Relaxed surfaces of NiRuTc2 (Cmcm)

Miller indices refer to the conventional cell with roughly a = 5.3 Å, b = 9.2 Å, c = 4.3 Å. A slab's termination, or an adsorbate's site, needn't be the most stable one. Unless it was free, the lattice is the bulk crystal's, which may come from another functional.

A (010) slab (6 Ni, 6 Ru and 12 Tc atoms), relaxed in r2SCAN:
24
Lattice="4.2636 0 0 0 5.2692 0 0 0 26.8719" pbc="T T F"
Ru 1.066 0 7.341
Ni 1.066 2.635 7.399
Tc 3.198 1.351 7.998
Tc 3.198 3.918 7.998
Tc 1.066 1.349 9.56
Tc 1.066 3.92 9.56
Ru 3.198 0 10.326
Ni 3.198 2.635 10.378
Ni 1.066 0 11.869
Ru 1.066 2.635 11.879
Tc 3.198 1.289 12.658
Tc 3.198 3.98 12.658
Tc 1.066 1.289 14.213
Tc 1.066 3.98 14.213
Ni 3.198 0 15.003
Ru 3.198 2.635 14.993
Ru 1.066 0 16.546
Ni 1.066 2.635 16.494
Tc 3.198 1.349 17.312
Tc 3.198 3.92 17.312
Tc 1.066 1.351 18.874
Tc 1.066 3.918 18.874
Ru 3.198 0 19.531
Ni 3.198 2.635 19.473

A (001) slab (6 Ni, 6 Ru and 12 Tc atoms), relaxed in r2SCAN:
24
Lattice="5.2692 0 0 -2.6346 4.6341 0 0 0 25.0991" pbc="T T F"
Tc 1.263 0.757 7.275
Tc 4.006 0.757 7.275
Ni 0 3.108 7.272
Ru 2.635 3.144 7.271
Ru 0 1.586 9.322
Tc -1.304 3.864 9.318
Tc 1.304 3.864 9.318
Ni 2.635 1.554 9.356
Tc 1.334 0.784 11.5
Tc 3.935 0.784 11.5
Ni 0 3.085 11.463
Ru 2.635 3.054 11.498
Ni 2.635 1.549 13.636
Ru 0 1.581 13.602
Tc -1.3 3.85 13.599
Tc 1.3 3.85 13.599
Ni 0 3.08 15.744
Tc 1.331 0.77 15.781
Tc 3.938 0.77 15.781
Ru 2.635 3.048 15.777
Ru 0 1.49 17.828
Ni 2.635 1.526 17.827
Tc -1.371 3.877 17.824
Tc 1.371 3.877 17.824

A (110) slab (6 Ni, 6 Ru and 12 Tc atoms), relaxed in r2SCAN:
24
Lattice="4.2636 0 0 0 5.3307 0 0 0 26.6898" pbc="T T F"
Tc 3.198 5.325 7.323
Ni 3.198 2.681 7.375
Ru 1.066 4.01 7.943
Tc 1.066 1.391 7.992
Ru 3.198 1.398 9.54
Tc 3.198 4.009 9.499
Tc 1.066 0.03 10.232
Ni 1.066 2.691 10.315
Ni 3.198 0.043 11.801
Tc 3.198 2.705 11.833
Ru 1.066 1.342 12.559
Tc 1.066 4.065 12.581
Tc 3.198 1.388 14.109
Ru 3.198 4.111 14.131
Ni 1.066 0.079 14.889
Tc 1.066 2.748 14.857
Ni 3.198 2.762 16.375
Tc 3.198 0.093 16.458
Ru 1.066 4.055 17.15
Tc 1.066 1.444 17.191
Ru 3.198 1.443 18.746
Tc 3.198 4.062 18.698
Ni 1.066 2.772 19.314
Tc 1.066 0.128 19.366

A (041) slab (12 Ni, 12 Ru and 24 Tc atoms), relaxed in r2SCAN:
48
Lattice="5.2692 0 0 -2.6346 9.7051 0 0 0 24.9692" pbc="T T F"
Ru 2.635 4.379 7.313
Tc -1.289 9.116 7.294
Tc 1.287 9.117 7.295
Ni 0.001 4.28 7.352
Ru 0 1.622 7.586
Ni 2.634 1.653 7.634
Tc -1.227 6.541 7.593
Tc 1.226 6.541 7.594
Tc 1.332 3.205 9.218
Tc 3.938 3.206 9.218
Ni 0 8.025 9.326
Ru 2.635 8.014 9.284
Tc 1.347 0.552 9.563
Tc 3.922 0.552 9.563
Ni 2.635 5.433 9.602
Ru 0 5.453 9.588
Ru 0 2.076 11.305
Ni 2.635 2.065 11.302
Tc -1.344 6.916 11.307
Tc 1.345 6.916 11.307
Tc 1.341 4.299 11.647
Tc 3.928 4.299 11.647
Ru 0 9.188 11.631
Ni 2.634 9.175 11.622
Tc 1.294 0.981 13.322
Tc 3.975 0.981 13.322
Ru 0 5.797 13.338
Ni 2.635 5.81 13.347
Ni 0 3.215 13.667
Ru 2.635 3.204 13.664
Tc -1.345 8.069 13.662
Tc 1.344 8.068 13.662
Tc 1.288 4.727 15.406
Tc 3.982 4.727 15.406
Ru 0 9.532 15.381
Ni 2.635 9.552 15.367
Ni 0 6.96 15.643
Ru 2.635 6.971 15.686
Tc 1.303 2.074 15.751
Tc 3.966 2.074 15.752
Ni 0 3.627 17.335
Ru 2.635 3.658 17.383
Tc -1.226 8.444 17.376
Tc 1.227 8.443 17.376
Ni 2.634 1 17.617
Ru -0.001 0.901 17.656
Tc -1.287 5.867 17.674
Tc 1.289 5.868 17.675
